Relaxed point defects in NiW4S8 (P63mc)

Each is one defect in a periodic cell, named by the atoms that it adds and removes. Nearby atoms may have rearranged, and its site needn't be the most stable one. Unless it was free, the lattice is the bulk crystal's, which may come from another functional.

One Ni vacancy (Ni5S48W24), relaxed in r2SCAN:
77
Lattice="-9.5902 -5.5369 0 9.5902 -5.5369 0 0 0 12.7264" pbc="T T T"
S 0.001 -9.236 1.609
S -4.809 -6.464 1.641
S -1.604 -6.457 1.609
S 1.605 -6.457 1.609
S 4.811 -6.464 1.641
S -6.393 -3.691 1.606
S -3.2 -3.677 1.641
S 0.001 -3.692 1.606
S 3.201 -3.677 1.641
S 6.395 -3.692 1.606
S -1.608 -0.934 1.641
S 1.61 -0.934 1.641
W -1.591 -10.149 3.173
W 1.592 -10.148 3.173
W -3.19 -7.379 3.173
W 0.001 -7.383 3.159
W 3.192 -7.379 3.173
W -4.801 -4.611 3.178
W -1.598 -4.622 3.173
W 1.6 -4.622 3.173
W 4.803 -4.611 3.178
W 0.001 -1.854 3.178
W -3.196 -1.846 3.205
W 3.198 -1.846 3.205
S -3.187 -9.224 4.719
S 0.001 -9.216 4.724
S 3.189 -9.224 4.72
S -1.586 -6.467 4.724
S 1.588 -6.467 4.724
S 0.001 -3.702 4.719
S -8.039 -6.43 4.783
S -4.744 -6.434 4.783
S 4.746 -6.434 4.783
S 8.04 -6.43 4.783
S -3.193 -3.748 4.783
S 3.195 -3.748 4.783
Ni -3.196 -1.846 5.816
Ni 3.197 -1.846 5.816
S -1.606 -10.14 8.008
S 1.605 -10.14 8.008
S -3.192 -7.394 8.008
S -0.001 -7.382 7.995
S 3.19 -7.394 8.008
S -4.806 -4.608 8.004
S -1.586 -4.613 8.008
S 1.585 -4.613 8.008
S 4.804 -4.608 8.004
S -0.001 -1.856 8.004
S -3.197 -1.845 7.972
S 3.196 -1.845 7.972
W -4.799 -6.461 9.543
W 4.798 -6.461 9.543
W -3.198 -3.687 9.543
W 3.196 -3.687 9.543
W -1.602 -0.924 9.543
W 1.601 -0.924 9.543
W -0.001 -9.212 9.553
W -1.586 -6.467 9.553
W 1.584 -6.467 9.553
W -6.393 -3.692 9.567
W -0.001 -3.689 9.567
W 6.391 -3.692 9.567
S -0.001 -7.382 11.117
S -3.198 -7.331 11.148
S 3.197 -7.331 11.148
S -8.036 -4.64 11.148
S -4.75 -4.64 11.147
S -1.644 -4.638 11.148
S 1.642 -4.638 11.148
S 4.749 -4.64 11.147
S 8.035 -4.64 11.148
S -3.197 -1.845 11.091
S -0.001 -1.792 11.147
S 3.196 -1.845 11.091
Ni -6.393 -3.692 12.185
Ni 0 -3.689 12.185
Ni 6.391 -3.692 12.185
